Relaxed point defects in AgHg2BS4 (Pmn21)

Each is one defect in a periodic cell, named by the atoms that it adds and removes. Nearby atoms may have rearranged, and its site needn't be the most stable one. Unless it was free, the lattice is the bulk crystal's, which may come from another functional.

As in place of one S atom (Ag8AsB8Hg16S31, charge +2, atomic moments summing to 0.7 μB), relaxed in r2SCAN:
64
Lattice="7.7957 6.6207 -6.4556 7.7957 -6.6207 -6.4556 -7.7957 6.6207 -6.4556" pbc="T T T"
S 7.741 5.33 -18.07
B 7.517 5.182 -16.215
S 6.006 4.335 -15.572
S 9.214 5.174 -15.315
S 4.008 7.728 -14.92
Hg 1.987 4.837 -13.09
Hg 2 11.222 -13.136
B 11.71 1.252 -12.957
Hg 5.868 4.5 -13.046
B 3.958 7.861 -12.968
Ag 7.761 0.837 -12.923
B 3.865 1.243 -12.912
Ag 0.028 1.048 -12.745
Hg 9.878 4.449 -12.702
S 2.276 8.682 -12.473
S 2.304 2.235 -12.421
S 11.741 -0.537 -12.292
S 5.542 2.032 -12.343
S 10.031 2.018 -12.342
S 3.989 6.093 -12.219
S 3.764 -0.519 -12.11
S -0.067 5.181 -11.611
S 7.79 5.454 -11.624
Hg 2.029 8.21 -10.079
Hg 1.665 2.064 -9.994
Hg -2.324 2.462 -9.963
Hg -1.984 8.451 -9.913
Ag 11.643 -1.09 -9.821
Hg 9.714 1.825 -9.816
Hg 5.789 1.975 -9.836
B 7.816 -1.275 -9.712
B 7.794 5.335 -9.682
B 0.05 5.397 -9.691
Ag -3.914 5.539 -9.658
Ag 4.022 5.886 -9.67
Ag 4.204 -0.757 -9.615
S 6.224 -2.223 -9.223
S 6.144 4.494 -9.156
S 1.72 4.577 -9.209
S 9.435 -2.117 -9.097
S 9.404 4.397 -9.144
S 7.75 0.51 -8.998
S -1.546 4.596 -8.95
S 0.024 7.189 -8.995
As 0.13 0.41 -8.773
S 3.781 1.373 -8.385
S -3.92 7.758 -8.393
S 3.937 8.168 -8.422
Hg 5.734 -1.869 -6.838
Hg 2.092 4.632 -6.767
Hg 5.854 4.564 -6.675
Ag 7.724 0.729 -6.482
B 3.894 1.253 -6.468
Hg -2.01 4.892 -6.461
Ag 0.013 1.177 -6.295
S 5.518 -4.451 -5.931
S 5.549 2.071 -5.919
S -2.286 2.217 -5.949
S 2.308 2.158 -5.827
S 3.924 -0.536 -5.729
S 0.115 5.251 -5.188
Hg -1.751 1.757 -3.552
Hg 1.907 2.003 -3.325
S 0.041 0.466 -2.405

Cu in place of one Hg atom (Ag8B8CuHg15S32, charge -1), loosely relaxed in r2SCAN:
64
Lattice="7.7957 6.6207 -6.4556 7.7957 -6.6207 -6.4556 -7.7957 6.6207 -6.4556" pbc="T T T"
B 7.842 5.399 -16.146
Ag 3.89 5.692 -16.097
S 6.203 4.532 -15.575
S 9.452 4.478 -15.599
S 3.927 7.938 -14.87
Hg 5.774 4.688 -13.096
Hg 9.769 4.677 -13.118
Hg 2.001 11.333 -13.127
Hg 1.967 4.385 -13.048
Ag 7.784 0.901 -12.886
B 11.687 1.239 -12.916
Ag -0.009 7.631 -12.898
B 3.884 7.857 -12.925
Ag 0.137 0.975 -12.83
B 3.902 1.266 -12.84
S 10.057 2.126 -12.37
S 2.273 8.768 -12.364
S 5.559 2.126 -12.319
S 3.94 -0.551 -12.191
S 11.666 -0.545 -12.178
S 3.837 6.069 -12.212
S 2.326 2.072 -12.056
S -0.002 5.387 -11.663
S 7.79 5.387 -11.633
S -0.007 11.931 -11.643
Hg -1.763 1.888 -9.883
Hg 9.706 1.946 -9.884
Hg 1.903 8.549 -9.89
Hg -1.902 8.585 -9.874
Hg 5.768 1.877 -9.824
Cu 1.894 2.011 -9.78
B 7.793 -1.259 -9.679
Ag 3.866 -0.813 -9.651
B -0.027 5.311 -9.719
B 7.79 5.385 -9.68
Ag 3.78 5.571 -9.676
S 1.548 4.313 -9.196
S -1.687 4.484 -9.178
S 6.167 4.493 -9.151
S 6.14 -2.102 -9.138
S 9.422 -2.131 -9.106
S 0.199 0.589 -9.057
S 9.432 4.514 -9.147
S 7.787 0.533 -8.97
S 0.009 7.096 -8.959
S 3.727 1.422 -8.437
S 3.896 7.826 -8.41
S -3.917 7.984 -8.338
Hg 2.019 4.685 -6.792
Hg -1.951 4.645 -6.688
Hg 5.786 4.688 -6.691
Hg 5.807 -1.991 -6.639
Ag 0.007 0.957 -6.545
B 3.868 1.281 -6.497
S 5.528 -4.52 -5.903
S -2.271 2.101 -5.9
S 2.258 2.148 -5.885
S 5.504 2.146 -5.912
S 3.892 -0.514 -5.775
S 0.034 5.291 -5.176
Hg 1.888 1.949 -3.434
Hg -1.912 1.974 -3.42
Ag 3.886 -0.829 -3.222
S -0.01 0.543 -2.467

Cu in place of one Hg atom (Ag8B8CuHg15S32, charge +1), relaxed in r2SCAN:
64
Lattice="7.7957 6.6207 -6.4556 7.7957 -6.6207 -6.4556 -7.7957 6.6207 -6.4556" pbc="T T T"
S 7.785 5.346 -18.102
B 7.858 5.412 -16.145
Ag 3.967 5.755 -16.101
S 6.232 4.536 -15.587
S 9.485 4.522 -15.594
S 3.949 7.972 -14.833
Hg 1.949 5.039 -13.365
Hg 1.758 11.002 -13.162
Hg 5.881 4.701 -13.127
Hg 9.771 4.684 -13.099
Ag 7.831 1.074 -13.003
B 11.676 1.242 -12.925
B 4.072 1.403 -12.93
B 3.894 7.832 -12.905
Ag -0.077 0.983 -12.816
S 10.065 2.146 -12.366
S 5.626 2.198 -12.275
S 2.247 8.646 -12.309
S 11.66 -0.533 -12.161
S 3.896 6.035 -12.183
S 3.489 -0.213 -12.08
S 2.377 1.585 -11.917
S 7.724 -1.143 -11.699
S 0.004 5.125 -11.681
S 7.811 5.445 -11.625
Hg -1.764 1.863 -9.956
Hg 9.73 1.925 -9.885
Hg -1.839 8.605 -9.934
Hg 5.737 1.932 -9.751
Hg 1.903 8.64 -9.799
B 7.761 -1.242 -9.742
Cu 1.881 2.058 -9.702
B -0.006 5.29 -9.742
B 7.816 5.377 -9.679
Ag 3.803 5.5 -9.663
Ag 3.991 -0.9 -9.629
Ag -3.886 5.852 -9.578
S 9.381 -2.145 -9.253
S 6.139 -2.124 -9.17
S 1.562 4.294 -9.188
S -1.687 4.486 -9.192
S 9.473 4.515 -9.176
S 6.193 4.499 -9.136
S 7.775 0.537 -9
S 0.175 0.604 -9.046
S 0.014 7.086 -9.035
S 3.708 1.352 -8.416
S 3.868 7.765 -8.407
S -3.857 8.127 -8.352
Hg -1.578 4.187 -6.754
Hg 1.99 4.773 -6.78
Hg 5.697 -1.882 -6.696
Hg 5.741 4.683 -6.682
Ag 0.088 1.007 -6.543
B 3.883 1.295 -6.486
Ag 7.718 0.779 -6.448
S 5.549 2.135 -5.954
S 5.48 -4.455 -5.934
S 2.3 2.223 -5.88
S -2.274 1.991 -5.766
S 3.868 -0.479 -5.707
Hg 1.882 1.818 -3.487
Hg -1.905 1.94 -3.247
S 0.033 0.52 -2.426

Cu in place of one Hg atom (Ag8B8CuHg15S32, charge +3), loosely relaxed in r2SCAN:
64
Lattice="7.7957 6.6207 -6.4556 7.7957 -6.6207 -6.4556 -7.7957 6.6207 -6.4556" pbc="T T T"
B 7.971 5.215 -16.28
S 6.321 4.432 -15.676
S 9.597 4.489 -15.605
S 4.058 7.722 -14.931
Hg 2.295 5.047 -13.552
Hg 2.128 11.24 -13.281
Hg 6.048 4.682 -13.228
Ag 7.825 0.95 -13.054
B 4.475 1.069 -13.133
Hg 9.783 4.552 -13.067
B 11.652 1.229 -13.006
B 3.997 7.853 -12.964
Ag 0.199 7.298 -12.867
S 2.361 8.72 -12.459
S 10.019 2.052 -12.407
S 5.66 2.158 -12.29
S 11.8 -0.529 -12.207
S 3.863 -0.4 -12.245
S 4.027 6.061 -12.207
S 7.731 -1.23 -11.664
S 7.844 5.533 -11.668
S 0.127 11.771 -11.734
S 0.222 5.012 -11.608
S 0.141 1.851 -10.543
Hg -2.543 2.696 -10.006
Hg -1.828 8.46 -9.996
Hg 2.054 8.674 -9.976
Hg 9.772 1.926 -9.873
Hg 5.858 1.805 -9.775
B 7.792 -1.261 -9.733
Ag 11.745 -1.145 -9.744
Ag 3.957 -0.781 -9.693
B 0.033 5.348 -9.723
B 7.787 5.335 -9.714
Ag 3.887 5.437 -9.7
S 9.345 -2.288 -9.267
S 9.483 4.499 -9.267
S 6.202 4.397 -9.208
S 6.129 -2.041 -9.137
S 0.05 0.441 -9.09
S 0.156 7.157 -9.091
S 7.865 0.508 -8.967
Cu 1.716 2.159 -9.041
S 1.638 4.398 -9.039
S -1.716 4.834 -9.049
S 3.881 7.678 -8.487
S 3.717 1.405 -8.394
S -3.818 8.197 -8.347
Hg 6.016 -1.612 -6.656
Hg 5.765 4.514 -6.732
Hg 1.977 4.9 -6.591
B 3.932 1.245 -6.481
Hg -2.038 4.501 -6.55
Ag 0.15 1.244 -6.424
Ag 7.267 -5.896 -6.238
S 5.344 -4.33 -6.039
S 5.648 2.024 -5.998
S -2.203 2.084 -5.852
S 3.897 -0.544 -5.799
S 2.421 2.261 -5.838
Hg 1.703 1.617 -3.589
Ag 3.779 -0.579 -3.264
Hg -1.95 2.085 -3.258
S -0.06 0.452 -2.36

Cu in place of one Hg atom (Ag8B8CuHg15S32, atomic moments summing to 0.8 μB), loosely relaxed in r2SCAN:
64
Lattice="7.7957 6.6207 -6.4556 7.7957 -6.6207 -6.4556 -7.7957 6.6207 -6.4556" pbc="T T T"
S 7.803 5.348 -18.106
B 7.876 5.406 -16.161
Ag 3.899 5.63 -16.102
S 6.237 4.546 -15.581
S 9.488 4.51 -15.601
S 3.932 7.876 -14.873
Hg 1.958 4.461 -13.079
Hg 9.733 4.641 -13.098
Hg 5.801 4.657 -13.102
Hg 1.986 11.283 -13.134
Ag 7.793 0.866 -12.892
B 11.695 1.238 -12.914
B 3.903 1.252 -12.852
Ag 0.019 7.592 -12.9
B 3.892 7.841 -12.921
Ag 0.155 1 -12.834
S 10.056 2.112 -12.366
S 2.276 8.746 -12.368
S 5.552 2.116 -12.317
S 3.92 -0.557 -12.204
S 11.689 -0.544 -12.174
S 3.861 6.049 -12.204
S 2.348 2.094 -12.051
S -0.013 5.364 -11.659
S 7.781 5.421 -11.632
Hg -1.824 1.962 -9.871
Hg 9.734 1.975 -9.873
Hg -1.904 8.546 -9.91
Hg 1.93 8.591 -9.873
Hg 5.838 1.874 -9.84
Cu 1.901 1.956 -9.783
B 7.801 -1.263 -9.682
Ag 3.915 -0.817 -9.671
B -0.03 5.328 -9.717
B 7.787 5.379 -9.68
Ag 3.761 5.568 -9.682
S 1.525 4.313 -9.169
S -1.701 4.519 -9.173
S 9.442 4.522 -9.159
S 9.42 -2.151 -9.118
S 6.147 -2.101 -9.132
S 6.164 4.477 -9.149
S 7.808 0.53 -8.968
S 0.191 0.617 -9.045
S 0.016 7.116 -8.97
S 3.735 1.405 -8.447
S 3.903 7.806 -8.409
S -3.924 8.052 -8.342
Hg 2.04 4.723 -6.774
Hg -1.96 4.658 -6.681
Hg 5.801 4.675 -6.688
Hg 5.777 -1.974 -6.64
Ag 0.015 1.007 -6.527
B 3.848 1.274 -6.496
S 5.535 -4.511 -5.908
S -2.27 2.1 -5.905
S 5.507 2.13 -5.942
S 2.259 2.171 -5.893
S 3.864 -0.516 -5.779
S 0.03 5.27 -5.176
Hg 1.851 1.902 -3.46
Hg -1.927 1.996 -3.418
Ag 3.866 -0.752 -3.221
S -0.028 0.537 -2.46

Cu in place of one Hg atom (Ag8B8CuHg15S32, charge +2, atomic moments summing to 0.8 μB), loosely relaxed in r2SCAN:
64
Lattice="7.7957 6.6207 -6.4556 7.7957 -6.6207 -6.4556 -7.7957 6.6207 -6.4556" pbc="T T T"
B 7.84 5.15 -16.223
Ag 4.029 5.492 -16.136
S 6.25 4.269 -15.593
S 9.509 4.464 -15.591
S 4.082 7.782 -14.931
Hg 2.234 5.06 -13.548
Hg 2.037 11.346 -13.251
Hg 5.976 4.656 -13.162
B 4.435 1.033 -13.12
Hg 9.753 4.577 -13.09
Ag 7.855 1.03 -13.027
B 11.697 1.275 -12.969
B 3.999 7.863 -12.968
Ag 0.151 7.352 -12.869
S 2.38 8.751 -12.473
S 10.066 2.101 -12.354
S 5.622 2.125 -12.274
S 3.89 -0.469 -12.24
S 11.794 -0.492 -12.163
S 3.991 6.068 -12.21
S 7.699 -1.183 -11.654
S 7.818 5.509 -11.665
S 0.025 11.608 -11.684
S 0.198 5.12 -11.59
S 0.477 1.704 -10.393
Hg -2.298 2.642 -10.041
Hg -1.941 8.417 -10.036
Hg 2.016 8.659 -10.014
Hg 5.887 1.77 -9.775
Hg 9.836 1.944 -9.835
B 7.803 -1.256 -9.726
Ag 3.876 -0.932 -9.708
B 7.787 5.335 -9.715
B 0.02 5.459 -9.695
Ag 3.961 5.55 -9.702
S 9.354 -2.286 -9.284
S 6.195 4.394 -9.212
S 9.47 4.508 -9.239
S 6.14 -2.049 -9.136
S -0.286 0.311 -9.135
Cu 2.093 2.504 -9.115
S 0.069 7.263 -9.071
S 7.895 0.513 -8.96
S 1.651 4.638 -9.016
S -1.699 4.829 -9.035
S 3.875 7.772 -8.454
S 3.773 1.28 -8.449
S -3.925 8.168 -8.302
Hg 5.703 4.589 -6.762
Ag 0.197 1.087 -6.707
Hg 5.991 -1.695 -6.644
Hg 1.945 5.011 -6.566
B 3.922 1.224 -6.515
Hg -2.009 4.423 -6.548
Ag 7.421 -5.981 -6.227
S 5.465 -4.384 -6.029
S 5.592 2.047 -6.026
S 2.38 2.249 -5.953
S -2.158 2.021 -5.859
S 3.884 -0.554 -5.793
Hg 1.639 1.59 -3.737
Ag 3.798 -0.572 -3.267
Hg -1.931 2.064 -3.271
S -0.038 0.459 -2.38

Be in place of one B atom (Ag8B7BeHg16S32, charge +1), relaxed in r2SCAN:
64
Lattice="7.7957 6.6207 -6.4556 7.7957 -6.6207 -6.4556 -7.7957 6.6207 -6.4556" pbc="T T T"
B 7.811 5.381 -16.125
Ag 3.924 5.533 -16.107
S 9.47 4.57 -15.579
S 6.229 4.563 -15.396
S 3.855 7.736 -14.827
Hg 1.961 4.769 -13.253
Hg 9.845 4.593 -13.095
Hg 2.022 11.357 -13.092
B 3.947 1.242 -12.963
Ag 7.791 1.111 -12.865
B 11.724 1.268 -12.891
Hg 5.75 4.743 -12.873
B 3.858 7.849 -12.895
Ag -0.029 0.863 -12.846
Ag -0.003 7.629 -12.814
S 2.327 2.156 -12.495
S 5.552 2.153 -12.397
S 2.254 8.787 -12.376
S 10.101 2.136 -12.291
S 3.942 -0.52 -12.196
S 11.742 -0.52 -12.162
S 3.795 6.09 -12.104
S -0.051 5.286 -11.828
S 7.813 -1.179 -11.68
S 7.858 5.347 -11.619
S -0.03 11.862 -11.599
Hg 1.896 1.574 -10.169
Hg -2.303 9.029 -9.969
Hg 5.945 1.803 -9.944
Hg 1.903 8.737 -9.9
B 7.77 -1.283 -9.753
Hg 9.711 1.931 -9.822
Hg -2.012 1.973 -9.825
Be -0.266 5.214 -9.835
Ag 3.948 -0.728 -9.65
B 7.788 5.338 -9.684
Ag 4.081 5.818 -9.571
S 6.115 -2.141 -9.274
S 9.396 -2.215 -9.222
S 6.172 4.433 -9.193
S -1.928 4.401 -9.079
S 9.379 4.446 -9.088
S -0.015 0.557 -8.965
S 7.802 0.469 -8.934
S 1.63 5.128 -8.859
S 0.462 6.875 -8.78
S -3.782 7.71 -8.457
S 3.843 1.547 -8.43
S 3.902 8.039 -8.366
Hg 5.848 -2.068 -6.808
Hg 5.778 4.748 -6.773
Hg -1.912 4.594 -6.614
Ag -0.047 0.932 -6.453
B 3.894 1.251 -6.508
Hg 2.104 4.472 -6.364
S 5.555 -4.51 -5.866
S 3.954 -0.542 -5.867
S 2.245 2.044 -5.861
S -2.295 2.078 -5.896
S 5.516 2.159 -5.945
Ag 3.73 -1.099 -3.408
Hg 1.931 1.819 -3.35
Hg -1.877 1.895 -3.441
S -0.009 0.489 -2.463

Be in place of one B atom (Ag8B7BeHg16S32, charge +3), loosely relaxed in r2SCAN:
64
Lattice="7.7957 6.6207 -6.4556 7.7957 -6.6207 -6.4556 -7.7957 6.6207 -6.4556" pbc="T T T"
B 7.779 5.393 -16.136
S 9.436 4.595 -15.559
S 6.157 4.636 -15.446
S 3.807 7.713 -14.838
Hg 1.989 4.712 -13.219
Hg 9.835 4.621 -13.086
Hg 1.997 11.337 -13.095
B 3.968 1.234 -12.96
Ag -0.048 0.877 -12.864
Ag 7.793 1.048 -12.906
B 11.718 1.281 -12.911
Hg 5.823 4.69 -12.925
Ag -0.03 7.585 -12.853
B 3.855 7.836 -12.906
S 2.334 2.144 -12.515
S 5.575 2.127 -12.366
S 2.232 8.747 -12.378
S 10.092 2.14 -12.329
S 3.913 -0.523 -12.174
S 11.773 -0.513 -12.192
S 3.837 6.054 -12.147
S -0.012 5.309 -11.769
S 7.789 -1.204 -11.692
S 7.859 5.383 -11.621
S -0.03 11.906 -11.611
Hg 1.9 1.591 -10.182
Hg -2.274 9.066 -9.954
Hg 5.893 1.837 -9.888
Hg 9.652 1.945 -9.87
Hg 2.051 8.811 -9.903
B 7.743 -1.281 -9.759
Hg -2.029 1.954 -9.788
Be -0.266 5.192 -9.776
Ag 11.543 -1.058 -9.725
B 7.789 5.349 -9.689
Ag 4.054 5.812 -9.663
Ag 3.936 -0.68 -9.629
S 6.086 -2.123 -9.262
S 9.343 -2.239 -9.191
S 6.162 4.463 -9.197
S -1.955 4.394 -9.064
S 9.382 4.445 -9.096
S 7.791 0.476 -8.953
S -0.012 0.58 -8.976
S 1.654 5.139 -8.799
S 0.526 6.866 -8.767
S 3.812 1.591 -8.408
S -3.711 7.69 -8.445
S 3.947 8.002 -8.382
Hg 5.938 -2.059 -6.787
Hg 5.829 4.698 -6.765
Hg -1.998 4.588 -6.599
Ag -0.053 0.942 -6.478
B 3.899 1.254 -6.495
Hg 2.139 4.452 -6.233
S 3.974 -0.555 -5.887
S -2.308 2.075 -5.911
S 5.533 2.135 -5.93
S 5.539 -4.517 -5.84
S 2.25 2.025 -5.82
Hg -1.825 1.939 -3.463
Ag 3.735 -1.062 -3.442
Hg 2 1.734 -3.317
S -0.005 0.501 -2.467

Be in place of one B atom (Ag8B7BeHg16S32, charge +2, atomic moments summing to 0.7 μB), loosely relaxed in r2SCAN:
64
Lattice="7.7957 6.6207 -6.4556 7.7957 -6.6207 -6.4556 -7.7957 6.6207 -6.4556" pbc="T T T"
B 7.797 5.38 -16.128
S 9.461 4.582 -15.573
S 6.206 4.581 -15.406
S 3.821 7.722 -14.832
Hg 1.967 4.734 -13.236
Hg 9.841 4.615 -13.097
Hg 2.002 11.363 -13.093
B 3.963 1.24 -12.964
Ag -0.045 0.834 -12.858
Ag 7.81 1.087 -12.882
B 11.72 1.274 -12.897
Hg 5.775 4.715 -12.88
B 3.859 7.841 -12.9
Ag -0.016 7.63 -12.833
S 2.331 2.148 -12.509
S 5.569 2.137 -12.381
S 2.248 8.773 -12.38
S 10.1 2.145 -12.304
S 3.929 -0.52 -12.189
S 11.736 -0.518 -12.169
S 3.808 6.074 -12.122
S -0.031 5.316 -11.799
S 7.799 -1.19 -11.687
S 7.86 5.362 -11.621
S -0.041 11.853 -11.6
Hg 1.879 1.576 -10.189
Hg -2.285 9.044 -9.977
Hg 5.902 1.803 -9.914
Hg 1.968 8.768 -9.903
B 7.761 -1.282 -9.757
Hg -2.027 1.954 -9.803
Hg 9.664 1.951 -9.839
Be -0.262 5.196 -9.805
Ag 11.672 -1.085 -9.667
B 7.794 5.346 -9.687
Ag 3.946 -0.705 -9.642
Ag 4.088 5.826 -9.616
S 6.106 -2.132 -9.263
S 9.381 -2.219 -9.212
S 6.178 4.444 -9.195
S -1.938 4.393 -9.073
S 9.392 4.457 -9.092
S -0.016 0.561 -8.969
S 7.795 0.472 -8.942
S 1.641 5.137 -8.833
S 0.493 6.872 -8.773
S -3.745 7.708 -8.454
S 3.814 1.571 -8.424
S 3.922 8.027 -8.369
Hg 5.897 -2.076 -6.792
Hg 5.775 4.756 -6.782
Hg -1.957 4.588 -6.607
Ag -0.045 0.936 -6.464
B 3.899 1.253 -6.507
Hg 2.107 4.446 -6.307
S 5.521 2.158 -5.951
S 3.969 -0.548 -5.883
S -2.298 2.074 -5.905
S 5.549 -4.521 -5.85
S 2.249 2.028 -5.838
Hg -1.856 1.919 -3.453
Ag 3.747 -1.065 -3.43
Hg 1.963 1.795 -3.323
S -0.007 0.498 -2.467

Be in place of one B atom (Ag20B19BeHg40S80, charge -1), relaxed in r2SCAN:
160
Lattice="15.5913 0 0 7.7957 -6.6207 -12.9113 7.7957 13.2414 -6.4556" pbc="T T T"
S 19.499 6.086 -18.653
S 27.28 6.086 -18.654
S 15.596 5.351 -18.1
S 23.392 5.357 -18.106
Hg 13.708 1.979 -16.324
Hg 17.49 1.971 -16.329
Hg 21.497 1.975 -16.338
Hg 25.289 1.965 -16.346
B 15.587 5.379 -16.165
B 23.383 5.373 -16.172
Ag 19.473 5.592 -16.142
Ag 27.277 5.592 -16.142
S 13.965 4.494 -15.582
S 17.205 4.484 -15.58
S 21.76 4.492 -15.592
S 25.001 4.482 -15.59
S 23.39 0.533 -15.459
S 15.596 7.173 -15.456
S 15.595 0.537 -15.412
S 23.39 7.164 -15.447
S 11.702 1.273 -14.877
S 19.49 1.27 -14.876
S 19.507 7.806 -14.86
S 27.275 7.807 -14.86
Hg 9.739 -1.991 -13.151
Hg 13.566 -1.953 -13.089
Hg 17.625 -1.955 -13.092
Hg 21.452 -1.99 -13.149
Hg 13.59 4.629 -13.092
Hg 17.605 4.631 -13.095
Hg 21.392 4.661 -13.11
Hg 25.396 4.66 -13.113
Ag 15.582 -5.639 -12.881
Ag 23.376 -5.636 -12.876
B 11.687 -5.361 -12.931
B 19.494 -5.361 -12.932
Ag 15.586 0.952 -12.884
Ag 23.38 1.037 -12.922
B 11.703 1.253 -12.942
B 19.479 1.254 -12.942
Ag 15.581 7.582 -12.929
Ag 23.379 7.61 -12.926
B 11.684 7.857 -12.931
B 19.498 7.858 -12.931
S 13.32 -4.486 -12.355
S 17.86 -4.492 -12.36
S 10.085 2.146 -12.365
S 13.335 2.12 -12.358
S 17.848 2.118 -12.362
S 21.097 2.152 -12.361
S 17.868 8.731 -12.356
S 21.117 8.762 -12.367
S 25.656 8.756 -12.371
S 10.068 -4.498 -12.348
S 21.111 -4.492 -12.343
S 13.313 8.737 -12.35
S 11.671 -0.534 -12.218
S 19.515 -0.533 -12.217
S 11.691 6.074 -12.177
S 19.498 6.074 -12.178
S 23.392 -1.22 -11.776
S 15.596 -1.278 -11.635
S 15.597 5.36 -11.64
S 23.392 5.389 -11.643
Hg 13.673 -4.636 -9.864
Hg 17.521 -4.645 -9.872
Hg 17.506 1.949 -9.877
Hg 9.651 1.971 -9.904
Hg 13.687 1.955 -9.87
Hg 21.542 1.982 -9.898
Hg 9.691 8.599 -9.899
Hg 13.697 8.576 -9.875
Hg 17.496 8.566 -9.883
Hg 21.503 8.607 -9.892
Hg 9.715 -4.56 -9.827
Hg 21.483 -4.555 -9.819
B 15.587 -1.254 -9.702
Be 7.79 -1.238 -9.691
Ag 11.75 -0.914 -9.695
Ag 19.411 -0.914 -9.695
B 15.588 5.364 -9.705
B 23.384 5.404 -9.704
Ag 11.698 5.664 -9.648
Ag 19.464 5.665 -9.65
S 9.583 -2.132 -9.099
S 13.962 -2.118 -9.125
S 17.207 -2.129 -9.124
S 21.584 -2.124 -9.1
S 9.42 4.528 -9.137
S 13.96 4.489 -9.137
S 17.211 4.481 -9.135
S 21.751 4.538 -9.139
S 9.415 11.115 -9.125
S 13.962 11.114 -9.145
S 17.209 11.104 -9.144
S 21.756 11.125 -9.127
S 15.595 0.535 -8.971
S 15.594 7.15 -8.956
S 23.39 7.19 -8.962
S 7.799 0.689 -8.873
S 11.689 1.307 -8.404
S 19.501 1.307 -8.405
S 11.69 7.906 -8.41
S 19.5 7.907 -8.411
Hg 13.575 -1.927 -6.652
Hg 17.619 -1.929 -6.658
Hg 13.594 4.637 -6.652
Hg 17.599 4.64 -6.655
Hg 9.802 4.663 -6.668
Hg 21.394 4.662 -6.665
Hg 13.596 11.287 -6.672
Hg 17.599 11.288 -6.677
Hg 5.791 -1.971 -6.643
Hg 9.813 -1.972 -6.646
Hg 9.807 11.276 -6.649
Hg 21.387 11.275 -6.646
Ag 15.584 0.947 -6.455
B 11.714 1.275 -6.473
B 19.466 1.275 -6.473
B 11.694 7.882 -6.479
B 19.488 7.882 -6.479
Ag 7.786 1.063 -6.374
Ag 7.791 7.601 -6.436
Ag 15.584 7.634 -6.438
S 13.352 2.133 -5.906
S 17.829 2.13 -5.91
S 5.483 2.17 -5.864
S 10.106 2.165 -5.87
S 10.067 8.752 -5.898
S 13.316 8.77 -5.904
S 17.866 8.765 -5.91
S 21.116 8.755 -5.895
S 11.704 -0.506 -5.715
S 19.483 -0.506 -5.715
S 11.702 6.094 -5.747
S 19.488 6.093 -5.747
S 15.597 -1.273 -5.179
S 7.801 -1.221 -5.189
S 7.801 5.368 -5.18
S 15.595 5.388 -5.227
Hg 5.899 1.982 -3.392
Hg 9.704 1.971 -3.4
Hg 13.71 1.977 -3.427
Hg 17.486 1.968 -3.432
B 7.792 -1.243 -3.256
B 15.588 5.368 -3.296
B 15.588 -1.242 -3.248
Ag 3.886 -0.97 -3.194
Ag 11.685 -0.969 -3.194
B 7.792 5.373 -3.244
Ag 3.909 5.667 -3.224
Ag 11.661 5.664 -3.224
S 6.164 4.504 -2.663
S 9.415 4.493 -2.661
S 13.946 4.504 -2.737
S 17.226 4.496 -2.734
S 7.798 0.54 -2.498
S 15.595 0.541 -2.504
S 3.893 1.265 -1.954
S 11.707 1.265 -1.954

Li in place of one Hg atom (Ag8B8Hg15LiS32, charge -1), relaxed in r2SCAN:
64
Lattice="7.7957 6.6207 -6.4556 7.7957 -6.6207 -6.4556 -7.7957 6.6207 -6.4556" pbc="T T T"
S 7.766 5.317 -18.093
B 7.803 5.377 -16.134
Ag 3.893 5.7 -16.098
S 6.174 4.502 -15.572
S 9.431 4.47 -15.602
S 3.921 7.948 -14.87
Hg 1.994 4.445 -13.058
Hg 5.788 4.674 -13.087
Hg 9.797 4.69 -13.138
Hg 1.975 11.309 -13.112
Ag 7.794 0.933 -12.883
B 11.691 1.244 -12.911
B 3.882 1.271 -12.898
B 3.892 7.866 -12.926
Ag 0.108 0.982 -12.833
S 10.066 2.136 -12.363
S 2.277 8.762 -12.355
S 5.542 2.122 -12.345
S 3.905 -0.539 -12.195
S 11.668 -0.541 -12.18
S 2.315 2.094 -12.173
S 3.859 6.08 -12.211
S 7.799 -1.304 -11.635
S 0.018 5.391 -11.647
S 7.803 5.364 -11.635
Hg -1.769 1.883 -9.874
Hg 9.693 1.936 -9.888
Hg 1.909 8.549 -9.88
Hg -1.9 8.599 -9.894
Hg 5.729 1.878 -9.849
Li 1.888 2.028 -9.769
B 7.786 -1.251 -9.684
Ag 3.888 -0.851 -9.655
B -0.006 5.354 -9.695
B 7.786 5.374 -9.685
Ag 3.808 5.626 -9.673
Ag -3.906 5.684 -9.672
S 1.576 4.41 -9.169
S -1.652 4.481 -9.166
S 6.156 4.489 -9.16
S 6.147 -2.115 -9.134
S 9.418 -2.115 -9.115
S 9.416 4.493 -9.134
S 0.138 0.541 -9.019
S 7.767 0.542 -8.983
S -0.011 7.139 -8.957
S 3.746 1.36 -8.401
S -3.895 7.907 -8.388
S 3.911 7.872 -8.403
Hg -1.994 4.665 -6.688
Hg 1.983 4.668 -6.734
Hg 5.779 4.689 -6.7
Hg 5.833 -1.986 -6.636
Ag 0.015 0.947 -6.515
Ag 7.804 0.991 -6.463
B 3.9 1.262 -6.487
S 5.529 -4.513 -5.889
S -2.266 2.116 -5.906
S 2.276 2.138 -5.876
S 5.529 2.14 -5.919
S 3.91 -0.528 -5.754
Hg -1.887 1.959 -3.434
Hg 1.908 1.965 -3.411
S -0.002 0.531 -2.473
